Relaxed point defects in NbCoO4 (I41md)

Each is one defect in a periodic cell, named by the atoms that it adds and removes. Nearby atoms may have rearranged, and its site needn't be the most stable one. Unless it was free, the lattice is the bulk crystal's, which may come from another functional.

One O vacancy (Co16Nb16O63), relaxed in r2SCAN:
95
Lattice="6.4825 -6.4825 5.833 6.4825 6.4825 5.833 -6.4825 6.4825 5.833" pbc="T T T"
Nb 0 0.022 0.08
O 0 1.319 1.546
Nb 3.223 -3.221 2.947
Nb -3.188 3.251 2.927
Nb 3.188 3.251 2.927
O 1.96 0.06 3.005
O -1.279 3.142 3.038
O 1.279 3.142 3.038
Nb 3.246 0.023 4.394
Co 0 3.341 4.547
O -3.225 4.502 4.539
O 3.225 4.502 4.539
O 3.217 -1.966 4.552
O 3.256 1.988 4.558
Nb 6.482 -0.007 5.842
O 5.128 -3.225 5.931
Co 3.256 3.242 5.95
O 5.149 3.224 5.929
O 1.936 0.027 5.987
O 4.499 -0.002 6.016
O -1.379 3.186 6
O 1.379 3.186 6
O -4.47 6.516 6.002
O -1.955 6.467 5.992
O 1.955 6.467 5.992
O 4.47 6.516 6.002
Nb 6.482 -3.207 7.265
Nb 0 3.229 7.315
Nb 6.482 3.21 7.285
O 6.482 5.154 7.318
O 3.22 -1.883 7.416
Co 3.239 0.03 7.397
O 0 1.225 7.43
O 6.482 1.249 7.436
O 3.273 1.921 7.419
O -3.247 4.583 7.408
O 3.247 4.583 7.408
O 0 5.204 7.437
Co -3.196 6.492 7.391
Co 3.196 6.492 7.391
O 6.482 -1.246 7.487
O 0 7.641 7.499
Co 6.482 0.049 8.834
Nb 3.259 3.261 8.78
Co 6.482 6.422 8.79
O 4.522 6.542 8.838
Co 0 0.024 8.908
O 1.902 0.03 8.875
O 4.574 0.026 8.863
O 8.391 0.026 8.863
O -1.258 3.222 8.924
O 1.258 3.222 8.924
O 5.242 3.286 8.924
O 7.723 3.286 8.924
O -1.889 6.448 8.876
Co 0 6.41 8.872
O 1.889 6.448 8.876
O -1.259 9.702 8.933
O 1.259 9.702 8.933
O 6.482 -1.255 10.22
Nb 3.228 0.012 10.237
Nb 9.737 0.012 10.237
Nb 3.236 6.505 10.227
O 0 1.326 10.302
O 6.482 1.387 10.34
Co 0 3.223 10.302
Co 6.482 3.288 10.34
O 0 5.116 10.33
O 6.482 5.264 10.35
O 0 7.796 10.319
Co 0 9.736 10.318
O 3.291 2.002 10.388
O 9.674 2.002 10.388
O 3.265 4.516 10.385
O 3.226 8.471 10.391
Nb 6.482 -0.024 11.623
O 1.355 3.258 11.764
Co 3.276 3.262 11.779
O 5.196 3.299 11.821
O 7.769 3.299 11.821
Co 9.689 3.262 11.779
O 1.983 6.481 11.849
O 4.546 6.51 11.82
O 1.334 9.706 11.762
Co 3.226 9.725 11.783
Nb 6.482 6.157 12.007
O 3.324 1.919 13.228
O 9.641 1.919 13.228
Nb 6.482 3.025 13.248
O 3.262 4.6 13.249
Co 3.244 6.513 13.23
O 3.21 8.403 13.252
O 6.482 5.116 13.484
O 4.58 6.513 14.708
O 6.482 5.187 16.163
